Relaxed point defects in TeZr8Ba9O27 (Cm)

Each is one defect in a periodic cell, named by the atoms that it adds and removes. Nearby atoms may have rearranged, and its site needn't be the most stable one. Unless it was free, the lattice is the bulk crystal's, which may come from another functional.

Zr in place of one O atom (Ba18O53Te2Zr17, charge +6), loosely relaxed in r2SCAN:
90
Lattice="-0.0285 0 8.4712 8.9294 -8.9343 -0.0223 8.9294 8.9343 -0.0223" pbc="T T T"
O 4.434 -4.416 0.032
O 7.397 -4.419 0.016
O 7.373 -1.5 -0.007
Zr 5.906 -0.009 -0.002
O 7.385 1.477 -0.008
O 13.439 1.477 -0.027
O 10.439 4.369 0.03
O 13.344 -1.575 0.068
O 4.267 -1.414 0.08
O 4.523 4.501 0.146
Zr 11.873 5.903 0.074
O 9.879 7.138 0.671
Zr 8.163 7.573 1.581
O 6.583 6.272 1.99
O 11.784 -6.055 2.061
Ba 8.923 -5.712 2.101
O 8.934 -2.963 2.092
Ba 5.944 -2.94 2.125
Ba 11.814 -2.927 2.071
Ba 3.102 0.009 2.14
O 5.894 0.008 2.126
Ba 8.905 -0.032 2.076
O 11.873 0.038 2.099
Ba 14.482 0.181 2.128
O 8.959 2.739 2.148
Ba 5.992 2.875 2.1
Ba 11.925 2.875 2.115
O 14.938 2.9 2.075
O 11.878 5.873 2.208
Ba 9.253 5.157 2.368
O 7.636 7.594 3.898
Te 9.01 -8.792 3.998
O 4.541 4.531 3.986
O 13.488 -1.483 4.088
Zr 11.967 -5.868 4.174
O 7.46 -4.49 4.18
O 10.426 -4.449 4.174
Zr 8.903 -2.92 4.2
O 7.403 -1.5 4.208
O 10.441 -1.515 4.222
Zr 5.93 -0.027 4.239
Zr 11.866 -0.033 4.245
O 4.429 1.503 4.217
O 13.398 1.501 4.192
O 7.468 4.453 4.248
Zr 5.992 5.942 4.203
Zr 5.922 -5.894 4.26
O 4.485 -4.427 4.279
Zr 3.013 -3.008 4.324
O 4.402 -1.486 4.261
O 1.396 -1.32 4.254
O 10.415 1.423 4.322
O 7.395 1.452 4.297
O 7.56 -7.521 4.381
O 10.362 -7.443 4.393
Zr 8.907 2.793 4.363
O 10.468 4.375 4.398
Ba 8.96 -5.698 6.207
O 5.867 -5.885 6.329
O 12.032 -5.768 6.282
O 8.89 -2.958 6.32
Ba 11.828 -2.941 6.319
O 14.938 -2.891 6.254
O 11.984 -0.073 6.324
Ba 3.074 0.039 6.276
Ba 14.774 0.068 6.257
Ba 5.948 2.909 6.349
O 8.957 8.799 6.345
Ba 5.945 -2.93 6.375
Ba 8.861 -0.075 6.393
O 5.876 -0.033 6.357
O 8.864 2.91 6.383
Ba 11.87 2.934 6.369
Ba 8.946 5.863 6.367
O 11.734 6.093 6.435
Te 8.906 -8.481 8.133
O 10.421 -7.385 8.069
O 7.557 -7.203 8.07
Zr 11.955 -5.857 8.428
Zr 5.865 -5.849 8.44
O 10.381 -4.459 8.443
Zr 8.873 -2.951 8.444
Zr 14.828 -2.998 8.355
O 10.357 -1.473 8.43
O 16.073 -1.16 8.35
Zr 11.851 -0.03 8.416
O 10.389 1.445 8.383
Zr 8.889 2.878 8.446
O 7.464 4.521 8.446
O 4.41 1.528 8.455

Zr in place of one O atom (Ba18O53Te2Zr17, charge -2), loosely relaxed in r2SCAN:
90
Lattice="-0.0285 0 8.4712 8.9294 -8.9343 -0.0223 8.9294 8.9343 -0.0223" pbc="T T T"
O 10.394 -4.476 -0.026
O 7.328 -4.261 0.021
Zr 8.928 -2.979 -0.019
O 4.649 -1.587 0.021
O 13.334 -1.522 0.046
O 7.539 -1.39 -0.006
Zr 5.954 -0.001 -0.014
O 13.421 1.49 -0.016
Zr 3.004 3.005 0.042
O 10.422 4.479 -0.013
O 7.402 4.387 0.065
O 13.376 4.451 0.111
O 1.528 1.518 0.227
O 13.348 -4.505 0.312
Zr 16.686 -1.164 1.712
O 6.003 -5.976 2.087
Ba 8.914 -5.981 2.15
Ba 5.966 -2.958 2.095
O 8.963 -2.951 2.104
Ba 11.901 -2.964 2.117
O 2.938 -2.923 2.084
O 5.971 0.039 2.108
Ba 8.928 0.004 2.086
O 11.804 0.083 2.109
O 9.012 2.882 2.113
O 2.961 2.967 2.125
Ba 5.961 2.976 2.131
Ba 11.933 2.996 2.073
O 6.193 6.202 2.128
Ba 2.947 -0.013 2.163
Ba 14.451 0.324 2.216
Ba 9.223 5.528 2.188
Te 8.732 8.725 3.832
O 4.522 -4.393 3.979
O 4.475 4.485 4.03
O 10.54 -7.296 4.164
O 7.441 -4.407 4.222
O 10.445 -4.387 4.23
Zr 8.92 -2.962 4.213
O 4.515 -1.48 4.22
O 7.464 -1.453 4.208
O 10.39 -1.46 4.246
O 13.337 -1.463 4.154
Zr 5.956 0.001 4.218
O 4.524 1.524 4.242
O 7.451 1.479 4.247
O 13.273 1.588 4.202
Zr 3.003 3.017 4.203
O 7.455 4.427 4.167
O 10.496 4.368 4.199
Zr 5.925 -5.872 4.257
Zr 3.043 -2.994 4.255
Zr 11.849 0.003 4.272
O 10.353 1.439 4.33
Zr 8.917 2.934 4.275
Zr 5.941 5.957 4.272
O 7.312 -7.271 4.355
O 1.665 -1.582 4.352
O 15.997 -1.833 5.255
O 0.057 0.058 5.71
Ba 8.967 -6.056 6.156
Ba 2.861 0.049 6.178
O 5.728 -5.736 6.332
O 3.172 -3.18 6.33
Ba 11.814 -2.99 6.32
O 8.897 -2.943 6.335
O 5.961 -0.013 6.339
O 11.913 -0.012 6.345
Ba 5.922 2.899 6.331
O 8.894 3.005 6.347
Ba 5.973 -2.931 6.352
Ba 8.881 -0.024 6.364
Ba 14.981 0.11 6.379
O 3.013 3.036 6.391
Ba 11.887 2.98 6.363
O 5.454 5.469 6.434
Ba 9.019 6.06 6.377
O 7.259 7.255 8.13
O 7.548 -7.039 8.189
O 1.823 -1.388 8.173
Te 9.03 -8.796 8.362
Zr 5.941 -5.874 8.445
Zr 3.026 -2.965 8.445
O 10.396 -1.473 8.436
Zr 11.871 -0.015 8.432
O 7.433 1.487 8.439
O 10.401 1.495 8.378
Zr 8.888 2.958 8.431
Zr 5.842 5.867 8.37
O 4.438 1.476 8.459

Zr in place of one O atom (Ba18O53Te2Zr17, charge +3, atomic moments summing to 0.7 μB), relaxed in r2SCAN:
90
Lattice="-0.0285 0 8.4712 8.9294 -8.9343 -0.0223 8.9294 8.9343 -0.0223" pbc="T T T"
Zr 11.971 -5.854 -0.002
O 7.443 -4.435 0.006
O 7.388 -1.49 0.003
O 4.324 -1.426 0.013
Zr 5.906 -0.006 -0.015
O 13.389 1.513 -0.02
Zr 6.022 5.966 0.005
Zr 11.859 5.959 -0.024
Te 8.962 -8.679 0.051
O 10.45 -7.286 0.093
O 13.415 -1.521 0.092
O 4.551 4.535 0.104
O 16.289 -1.316 0.181
O 10.21 7.139 0.506
O 11.955 -5.862 2.109
Ba 8.922 -5.732 2.063
Ba 5.909 -2.95 2.102
O 8.949 -2.969 2.099
Ba 11.845 -2.923 2.092
Ba 3.021 0.019 2.088
O 5.874 0.023 2.103
Ba 8.91 -0.047 2.105
O 11.84 0.025 2.092
Ba 14.518 0.24 2.082
O 8.916 2.649 2.097
Ba 5.99 2.925 2.109
Ba 11.956 2.87 2.083
O 14.813 3.024 2.099
Ba 9.363 5.086 2.059
O 12.067 5.666 2.085
O 6.495 6.107 2.128
Zr 8.192 7.562 2.155
O 10.132 7.167 3.585
Te 8.924 -8.588 4.106
O 13.373 -1.544 4.093
O 16.22 -1.253 4.06
O 10.409 -7.348 4.171
Zr 11.968 -5.841 4.193
O 7.412 -4.432 4.202
O 10.41 -4.433 4.23
Zr 8.893 -2.949 4.221
O 7.364 -1.495 4.203
O 4.285 -1.418 4.191
Zr 5.885 -0.007 4.222
Zr 11.88 -0.036 4.244
O 13.4 1.497 4.203
O 4.531 4.528 4.159
Zr 5.999 5.979 4.241
Zr 11.822 5.97 4.171
Zr 5.882 -5.835 4.26
O 10.391 -1.49 4.253
O 10.389 1.399 4.32
O 4.419 1.526 4.252
O 7.358 1.462 4.266
Zr 8.902 2.841 4.289
O 10.472 4.301 4.29
O 7.492 4.468 4.268
O 7.551 -7.278 4.35
O 4.451 -4.402 4.375
O 0.168 -0.073 5.908
O 5.957 -5.967 6.344
O 11.945 -5.849 6.333
O 8.868 -2.968 6.335
Ba 5.892 -2.923 6.341
Ba 11.881 -2.946 6.334
O 2.736 -2.756 6.331
O 14.983 -2.841 6.334
O 5.849 -0.05 6.339
Ba 8.86 -0.073 6.321
O 12.026 -0.089 6.328
Ba 14.887 0.069 6.329
O 8.849 2.848 6.329
Ba 5.951 2.959 6.341
Ba 11.879 2.957 6.326
Ba 8.926 5.973 6.326
Ba 8.935 -5.794 6.367
Ba 3 0.104 6.353
O 4.467 -4.398 8.313
O 10.367 1.383 8.339
O 10.48 4.277 8.348
O 7.477 -7.295 8.442
Zr 5.889 -5.862 8.432
O 10.412 -4.407 8.44
Zr 8.883 -2.935 8.447
O 10.387 -1.491 8.41
Zr 11.866 -0.036 8.41
O 4.425 1.534 8.446
O 7.354 1.453 8.401
Zr 8.894 2.821 8.36
O 7.483 4.454 8.417

Zr in place of one O atom (Ba18O53Te2Zr17, charge +5, atomic moments summing to 0.7 μB), loosely relaxed in r2SCAN:
90
Lattice="-0.0285 0 8.4712 8.9294 -8.9343 -0.0223 8.9294 8.9343 -0.0223" pbc="T T T"
O 7.399 -4.416 0.007
Zr 8.904 -2.953 -0.022
O 7.368 -1.498 -0.002
Zr 5.899 -0.008 0.005
O 7.385 1.473 -0.013
O 13.448 1.476 -0.029
O 10.435 4.381 0.024
O 13.339 -1.571 0.052
O 4.252 -1.402 0.085
O 4.531 4.51 0.112
Zr 11.872 5.908 0.082
O 9.9 7.153 0.787
Zr 8.157 7.539 1.691
O 6.531 6.195 1.978
O 11.842 -5.99 2.065
Ba 8.922 -5.749 2.105
Ba 5.938 -2.952 2.141
O 8.941 -2.97 2.092
Ba 11.826 -2.922 2.083
O 5.89 0.014 2.127
Ba 8.91 -0.033 2.09
O 11.883 0.041 2.094
Ba 14.504 0.205 2.134
O 8.951 2.728 2.141
Ba 5.985 2.891 2.111
Ba 11.938 2.881 2.122
O 14.868 2.962 2.059
Ba 3.068 0.019 2.156
O 11.94 5.8 2.195
Ba 9.268 5.141 2.374
O 7.567 7.529 3.849
O 4.537 4.53 4.019
Te 8.999 -8.805 4.076
O 13.481 -1.48 4.089
O 7.495 -7.45 4.202
Zr 5.936 -5.898 4.25
Zr 11.957 -5.875 4.176
O 7.455 -4.474 4.186
O 10.425 -4.45 4.192
Zr 8.907 -2.933 4.203
O 7.41 -1.493 4.205
O 10.441 -1.52 4.224
O 1.444 -1.431 4.155
Zr 5.926 -0.023 4.239
Zr 11.871 -0.037 4.246
O 4.435 1.506 4.232
O 13.377 1.515 4.191
Zr 6.002 5.952 4.192
O 10.4 -7.417 4.297
O 4.491 -4.42 4.34
Zr 3.001 -2.984 4.327
O 4.409 -1.48 4.269
O 10.405 1.409 4.316
O 7.391 1.451 4.305
O 7.473 4.441 4.261
Zr 8.906 2.789 4.365
O 10.483 4.351 4.404
O 8.874 8.87 5.997
Ba 8.951 -5.738 6.215
O 14.965 -2.864 6.249
Ba 14.804 0.077 6.247
O 5.92 -5.93 6.332
O 11.999 -5.807 6.297
O 8.885 -2.965 6.323
Ba 11.839 -2.94 6.312
O 11.987 -0.07 6.324
Ba 3.053 0.062 6.282
Ba 5.948 2.924 6.345
Ba 5.938 -2.936 6.359
Ba 8.864 -0.074 6.387
O 5.864 -0.04 6.362
O 8.876 2.893 6.383
Ba 11.883 2.938 6.36
Ba 8.938 5.879 6.352
O 11.708 6.125 6.443
Te 8.925 -8.523 8.199
O 7.574 -7.213 8.18
O 10.409 -7.338 8.284
Zr 5.87 -5.844 8.431
Zr 11.958 -5.849 8.436
O 4.407 -4.407 8.435
O 10.397 -4.433 8.431
Zr 14.839 -2.985 8.357
O 10.348 -1.461 8.425
O 16.09 -1.175 8.417
Zr 11.853 -0.026 8.417
O 4.419 1.535 8.45
O 10.394 1.451 8.382
Zr 8.889 2.881 8.445
O 7.47 4.51 8.414

Zr in place of one O atom (Ba18O53Te2Zr17, charge -3, atomic moments summing to 0.7 μB), loosely relaxed in r2SCAN:
90
Lattice="-0.0285 0 8.4712 8.9294 -8.9343 -0.0223 8.9294 8.9343 -0.0223" pbc="T T T"
Zr 5.966 -5.861 0
Zr 11.932 -5.921 0.01
O 10.405 -4.451 -0.022
Zr 3.055 -2.979 -0.007
Zr 8.916 -2.979 -0.011
O 4.701 -1.629 0.049
O 13.322 -1.557 0.046
O 7.572 -1.345 -0.009
Zr 5.941 -0.008 -0.007
Zr 11.907 -0.029 -0.017
O 4.466 1.482 -0.008
O 13.448 1.463 0.004
Zr 8.907 2.957 -0.016
O 10.405 4.474 0.01
O 7.264 -4.161 0.059
O 7.372 4.359 0.075
O 10.464 -7.36 0.229
O 13.358 4.423 0.183
O 13.351 -4.504 0.305
Zr 16.699 -1.136 1.531
O 6.035 -6.008 2.098
Ba 8.889 -5.994 2.131
O 11.916 -5.936 2.089
Ba 11.881 -2.968 2.118
O 2.904 -2.883 2.088
Ba 5.964 -2.944 2.105
O 8.969 -2.942 2.117
Ba 2.885 -0.046 2.135
O 5.974 0.046 2.119
Ba 8.925 -0.001 2.099
O 11.759 0.057 2.121
O 8.985 2.819 2.126
Ba 5.955 2.953 2.132
Ba 11.927 2.997 2.085
O 6.234 6.239 2.107
Ba 14.414 0.339 2.301
Ba 9.256 5.469 2.285
Te 8.681 8.692 3.736
O 4.542 -4.38 3.841
O 4.488 4.494 3.995
O 10.548 -7.285 4.105
O 7.443 -4.41 4.247
O 10.458 -4.377 4.225
Zr 8.917 -2.962 4.221
O 4.511 -1.482 4.244
O 13.328 -1.47 4.156
O 7.469 -1.445 4.22
Zr 5.943 -0.001 4.225
O 4.528 1.536 4.236
Zr 3.01 3.023 4.181
O 7.456 4.418 4.167
Zr 5.951 5.962 4.241
Zr 5.893 -5.849 4.298
Zr 3.068 -3.033 4.301
O 10.393 -1.475 4.278
Zr 11.836 -0.001 4.301
O 7.432 1.48 4.279
O 13.206 1.636 4.266
Zr 8.915 2.914 4.302
O 10.548 4.292 4.259
O 1.684 -1.668 4.424
O 10.306 1.388 4.353
O 16.159 1.671 4.396
O 16.01 -1.819 5.213
O 0.037 0.051 5.613
Ba 8.988 -6.055 6.074
Ba 2.839 0.066 6.11
O 5.663 -5.673 6.349
Ba 11.811 -2.983 6.319
O 8.9 -2.946 6.346
O 5.955 -0.008 6.349
Ba 5.929 2.897 6.329
O 12.2 5.638 6.313
O 11.951 -5.883 6.355
Ba 5.991 -2.911 6.381
Ba 8.881 -0.027 6.388
O 11.908 -0.035 6.365
Ba 15.023 0.127 6.395
Ba 11.867 2.947 6.409
O 8.877 2.988 6.367
O 5.465 5.477 6.409
Ba 9.051 6.086 6.373
O 1.948 -1.425 7.982
O 7.633 -6.799 8.125
O 7.274 7.213 8.062
Te 9.036 -8.698 8.309
O 10.4 -1.476 8.441
O 7.424 1.487 8.439
O 10.405 1.489 8.388
Zr 5.833 5.848 8.354

Zr in place of one Ba atom (Ba17O54Te2Zr17, charge +2), loosely relaxed in r2SCAN:
90
Lattice="-0.0285 0 8.4712 8.9294 -8.9343 -0.0223 8.9294 8.9343 -0.0223" pbc="T T T"
Zr 5.98 -5.981 0.035
O 7.427 -4.46 0.021
Zr 8.938 -2.974 -0.02
O 4.538 -1.59 -0.008
O 13.291 -1.59 -0.001
O 10.362 -1.452 -0.018
Zr 8.894 2.983 -0.003
O 4.524 4.267 0.008
Zr 5.939 5.936 0.022
O 7.426 -1.44 0.076
Te 0.251 0.197 0.069
O 7.317 1.524 0.118
O 13.385 4.389 0.072
O 10.365 4.557 0.105
O 16.258 -1.586 0.202
O 4.051 1.104 0.181
O 7.625 -7.45 0.307
Zr 3.264 -0.466 1.418
O 1.344 0.346 1.747
O 11.801 -5.85 2.095
Ba 5.979 -3.021 2.11
O 8.94 -2.998 2.101
Ba 11.894 -2.993 2.107
O 3.046 -2.477 2.091
O 5.386 -0.177 2.105
Ba 8.984 0.003 2.113
O 11.891 0.035 2.1
Ba 14.815 -0.05 2.101
Ba 11.88 2.891 2.117
O 14.845 2.945 2.104
Ba 5.887 2.998 2.149
O 8.908 2.978 2.097
O 5.85 5.836 2.146
Ba 8.842 5.911 2.128
Ba 8.952 -5.861 2.176
O 7.381 -1.45 4.129
O 7.39 1.46 4.098
O 10.392 4.496 4.082
O 13.334 4.487 4.103
O 7.395 -7.405 4.244
Zr 11.876 -5.967 4.192
O 13.324 -4.464 4.235
O 7.378 -4.43 4.206
Zr 2.95 -2.951 4.229
Zr 14.83 -2.989 4.209
Zr 8.896 -2.942 4.21
O 10.374 -1.468 4.217
O 13.361 -1.486 4.209
Te 0.029 0.023 4.197
Zr 5.856 -0.001 4.183
Zr 11.892 -0.015 4.226
O 10.388 1.492 4.231
Zr 8.895 2.974 4.201
Zr 14.841 2.969 4.2
O 7.387 7.392 4.223
O 10.352 -4.455 4.286
O 4.447 1.536 4.258
O 13.34 1.511 4.252
O 7.399 4.447 4.251
O 10.315 -7.395 4.421
O 10.358 7.434 4.405
O 4.447 -1.522 4.465
O 17.702 -0.036 6.05
Ba 8.852 -5.866 6.247
Ba 2.968 0.067 6.199
Ba 5.955 -3.003 6.302
Ba 11.88 -3.008 6.318
O 14.834 -2.984 6.346
O 8.812 -2.909 6.339
Ba 8.93 0.008 6.287
O 11.863 -0.009 6.336
Ba 14.891 -0.042 6.312
Ba 11.876 2.891 6.283
Ba 5.916 3.031 6.286
O 8.897 2.968 6.34
O 11.88 5.769 6.317
Ba 8.824 5.996 6.324
O 5.946 -5.952 6.388
O 5.913 0.078 6.369
O 3.073 3 6.364
O 10.218 -7.279 7.965
O 1.971 -1.259 8.349
Zr 11.915 5.812 8.324
Zr 11.856 -5.937 8.438
O 10.405 -4.434 8.409
Zr 5.965 -0.025 8.399
Zr 11.873 -0.028 8.438
O 13.457 1.402 8.426
O 10.394 1.519 8.442
O 7.414 4.449 8.449

Zr in place of one Ba atom (Ba17O54Te2Zr17, charge +1, atomic moments summing to 0.7 μB), loosely relaxed in r2SCAN:
90
Lattice="-0.0285 0 8.4712 8.9294 -8.9343 -0.0223 8.9294 8.9343 -0.0223" pbc="T T T"
Zr 11.875 -5.973 -0.002
O 7.424 -4.471 0.012
O 13.308 -1.571 0.004
O 10.363 -1.453 -0.025
O 1.958 -1.288 0.014
Zr 8.888 2.987 -0.013
Zr 14.88 2.952 -0.029
Zr 5.933 5.935 0.006
O 7.447 -1.438 0.062
O 7.313 1.531 0.1
O 13.365 4.391 0.065
O 10.36 4.544 0.09
O 7.364 7.356 0.106
O 4.087 1.118 0.167
Te 9.034 -8.725 0.309
Zr 3.341 -0.489 1.502
O 11.85 -5.753 2.116
Ba 5.989 -3.038 2.091
O 8.932 -3.005 2.101
Ba 11.879 -2.986 2.107
O 3.116 -2.576 2.096
O 5.48 -0.169 2.098
Ba 8.969 -0.002 2.109
O 11.88 0.038 2.091
Ba 14.806 -0.035 2.095
O 1.787 0.412 2.062
Ba 11.878 2.9 2.099
O 14.878 2.921 2.07
Ba 5.896 2.99 2.136
O 8.903 2.982 2.091
O 5.854 5.844 2.12
Ba 8.857 5.91 2.12
Ba 8.959 -5.861 2.171
O 16.308 -1.535 4.125
O 7.392 1.459 4.096
O 10.398 4.476 4.068
O 13.341 4.485 4.094
O 7.391 -7.41 4.225
O 7.382 -4.439 4.19
Zr 2.949 -2.958 4.211
Zr 8.897 -2.963 4.22
Zr 14.836 -2.985 4.203
O 7.373 -1.465 4.153
O 10.366 -1.47 4.214
O 13.357 -1.489 4.173
Te 0.075 0.029 4.153
Zr 5.854 -0.004 4.198
Zr 11.89 -0.017 4.224
O 10.381 1.487 4.231
O 13.341 1.507 4.217
Zr 2.944 2.946 4.213
Zr 8.891 2.976 4.202
Zr 14.849 2.968 4.183
O 7.397 4.449 4.23
O 10.355 -4.461 4.282
O 13.327 -4.467 4.279
O 4.456 1.545 4.267
O 4.41 -1.488 4.446
O 10.333 7.391 4.361
O 10.29 -7.36 4.469
O 17.749 -0.055 5.987
O 5.886 -5.905 6.342
Ba 8.853 -5.93 6.283
Ba 5.941 -3.007 6.291
Ba 11.88 -3.029 6.321
O 14.838 -2.969 6.327
O 8.814 -2.92 6.338
Ba 2.893 0.031 6.267
Ba 8.929 0.002 6.291
O 11.86 -0.014 6.325
Ba 14.958 -0.029 6.324
Ba 11.875 2.902 6.276
Ba 5.904 3.03 6.289
O 8.886 2.966 6.331
O 11.856 5.793 6.309
Ba 8.831 6.062 6.348
O 5.936 0.089 6.352
O 3.008 2.947 6.399
O 10.074 -7.18 8.285
Zr 11.902 5.836 8.331
O 10.428 -4.406 8.412
Zr 8.916 -2.986 8.444
O 4.548 -1.622 8.381
Zr 5.964 -0.036 8.38
Zr 11.867 -0.022 8.428
O 13.379 1.447 8.418
O 16.327 1.426 8.408
O 10.364 1.507 8.43
O 4.487 4.282 8.446
O 7.403 4.458 8.447

Te in place of one O atom (Ba18O53Te3Zr16, charge +2), loosely relaxed in r2SCAN:
90
Lattice="-0.0285 0 8.4712 8.9294 -8.9343 -0.0223 8.9294 8.9343 -0.0223" pbc="T T T"
O 7.438 -4.445 0.013
O 10.465 -4.402 0.043
Zr 8.916 -2.909 0.039
O 13.314 -1.551 0.039
O 7.419 -1.487 0.015
O 10.359 -1.44 -0.009
Te 0.006 -0.004 0.007
Zr 11.828 0.006 0.032
O 7.447 1.474 -0.011
O 10.407 1.501 0.004
O 13.368 1.481 0.004
Zr 3.01 3.006 0.024
Zr 5.919 5.91 0.022
Zr 11.901 5.956 -0.025
O 10.401 -7.424 0.087
O 16.317 -1.502 0.09
O 16.324 1.532 0.092
O 10.387 7.47 0.17
O 17.738 0.107 1.914
Ba 5.932 -2.905 2.05
Ba 14.796 -0.014 2.038
Ba 3.144 0.057 1.975
Ba 11.821 2.987 2.038
Ba 8.859 5.769 1.955
O 12.09 5.758 2.046
Ba 8.926 -5.883 2.054
O 8.935 -2.964 2.12
Ba 11.878 -2.962 2.124
O 5.941 0.014 2.098
O 11.873 -0.022 2.114
O 3.014 3.023 2.127
Ba 5.957 2.96 2.136
O 8.901 2.974 2.091
O 14.747 3.103 2.088
O 5.875 5.879 2.125
Ba 8.901 0.013 2.154
O 10.475 7.366 3.297
O 1.678 1.13 3.995
O 7.772 7.222 3.972
Te 9.264 8.576 3.994
Zr 14.609 3.234 4.121
O 10.282 -4.603 4.237
O 7.269 -4.328 4.192
Zr 8.879 -2.976 4.228
O 10.454 -1.548 4.232
O 4.383 -1.423 4.235
O 7.447 -1.448 4.215
O 13.51 -1.377 4.227
Zr 5.944 0.013 4.22
Zr 11.887 0.031 4.221
O 7.434 1.474 4.196
O 10.353 1.459 4.215
O 13.227 1.645 4.17
Zr 2.966 2.968 4.229
Zr 8.897 2.966 4.214
O 10.33 4.528 4.22
Zr 5.943 5.943 4.223
Zr 11.834 6.008 4.201
O 13.296 -4.4 4.267
O 4.523 1.578 4.265
O 7.326 4.382 4.265
O 13.247 4.591 4.348
Te 16.47 1.332 4.722
O 9.694 8.139 5.745
O 11.798 -6 6.33
Ba 11.857 -2.961 6.331
O 14.881 -2.91 6.324
O 5.97 0.002 6.34
Ba 8.91 -0.003 6.303
O 8.898 2.934 6.334
Ba 5.933 2.973 6.325
Ba 11.826 2.99 6.343
O 14.84 2.992 6.284
O 11.785 6.048 6.292
O 8.906 -2.959 6.359
Ba 5.909 -2.924 6.362
O 11.866 -0.01 6.353
Ba 3.105 0.052 6.397
Ba 8.849 5.801 6.391
Ba 9.043 -5.645 6.601
Ba 14.552 -0.154 6.604
O 13.344 4.48 8.281
O 4.432 -1.473 8.427
Zr 5.956 0.017 8.445
O 4.453 1.517 8.447
Zr 8.877 2.937 8.436
Zr 14.825 3.002 8.393
O 4.435 4.449 8.397
O 7.37 4.431 8.437
O 10.364 4.466 8.411

Te in place of one O atom (Ba18O53Te3Zr16, charge +4), loosely relaxed in r2SCAN:
90
Lattice="-0.0285 0 8.4712 8.9294 -8.9343 -0.0223 8.9294 8.9343 -0.0223" pbc="T T T"
O 7.433 -4.497 -0.011
O 10.423 -4.481 -0.021
Zr 8.914 -2.976 -0.015
O 4.436 -1.499 -0.003
O 7.426 -1.507 0.005
O 13.416 -1.476 -0.003
Zr 5.957 -0.018 -0.008
O 1.437 1.436 0.044
O 4.453 1.494 -0.005
O 13.378 1.493 -0.021
Zr 3.01 3.01 -0.001
O 10.422 4.449 -0.013
O 4.488 4.49 0.045
O 7.454 4.484 0.011
Zr 5.937 5.939 -0.014
O 4.469 -4.466 0.112
Ba 8.926 -5.859 2.093
Ba 5.962 -2.965 2.104
O 8.919 -3.012 2.096
Ba 11.853 -2.978 2.094
Ba 3.066 0 2.103
O 5.914 -0.005 2.103
Ba 8.896 -0.028 2.099
O 11.729 0.014 2.09
Ba 14.357 0.094 2.097
O 8.935 2.808 2.097
O 14.999 2.819 2.081
O 2.941 2.95 2.107
Ba 5.946 2.928 2.108
Ba 11.865 2.94 2.092
Ba 9.018 5.441 2.098
O 6.079 6.087 2.106
O 11.741 6.08 2.087
Te 8.41 8.409 2.087
O 10.341 -7.504 4.147
O 4.457 -4.461 4.101
O 7.419 -4.498 4.209
O 10.405 -4.485 4.201
Zr 8.899 -2.976 4.209
O 4.417 -1.495 4.215
O 7.409 -1.508 4.194
O 10.393 -1.52 4.23
O 13.395 -1.477 4.176
Zr 5.942 -0.019 4.217
Zr 11.807 -0.021 4.247
O 4.433 1.489 4.216
O 7.396 1.479 4.239
O 13.358 1.494 4.193
Zr 2.995 3.009 4.225
Zr 14.848 2.995 4.212
O 10.409 4.445 4.199
O 4.472 4.486 4.167
O 7.441 4.483 4.191
Zr 5.924 5.94 4.231
Zr 11.913 5.931 4.216
O 10.384 1.469 4.3
Zr 8.895 2.893 4.255
Te 8.991 -8.854 4.497
O 7.588 -7.484 4.534
O 1.428 -1.321 4.562
O 16.544 -1.29 4.7
O 9.332 -8.503 6.325
Ba 8.918 -5.75 6.331
Ba 5.943 -2.968 6.34
O 8.875 -2.972 6.331
Ba 11.868 -2.974 6.326
Ba 8.858 -0.053 6.335
O 11.874 -0.053 6.326
Ba 3.16 0.007 6.341
O 5.939 -0.036 6.338
Ba 14.709 0.022 6.324
O 2.959 2.98 6.343
Ba 5.937 2.957 6.34
O 8.857 2.966 6.333
Ba 11.866 2.957 6.325
O 14.762 3.044 6.316
Ba 8.933 5.805 6.334
O 5.892 5.914 6.341
O 11.949 5.857 6.323
O 7.624 7.648 7.927
O 7.593 -7.478 8.118
O 1.431 -1.31 8.132
Te 0.063 0.087 8.177
O 10.383 -1.52 8.426
Zr 11.799 -0.021 8.409
O 7.385 1.478 8.432
O 10.377 1.474 8.359
Zr 8.882 2.896 8.415
Zr 14.835 2.993 8.427
Zr 11.899 5.931 8.432
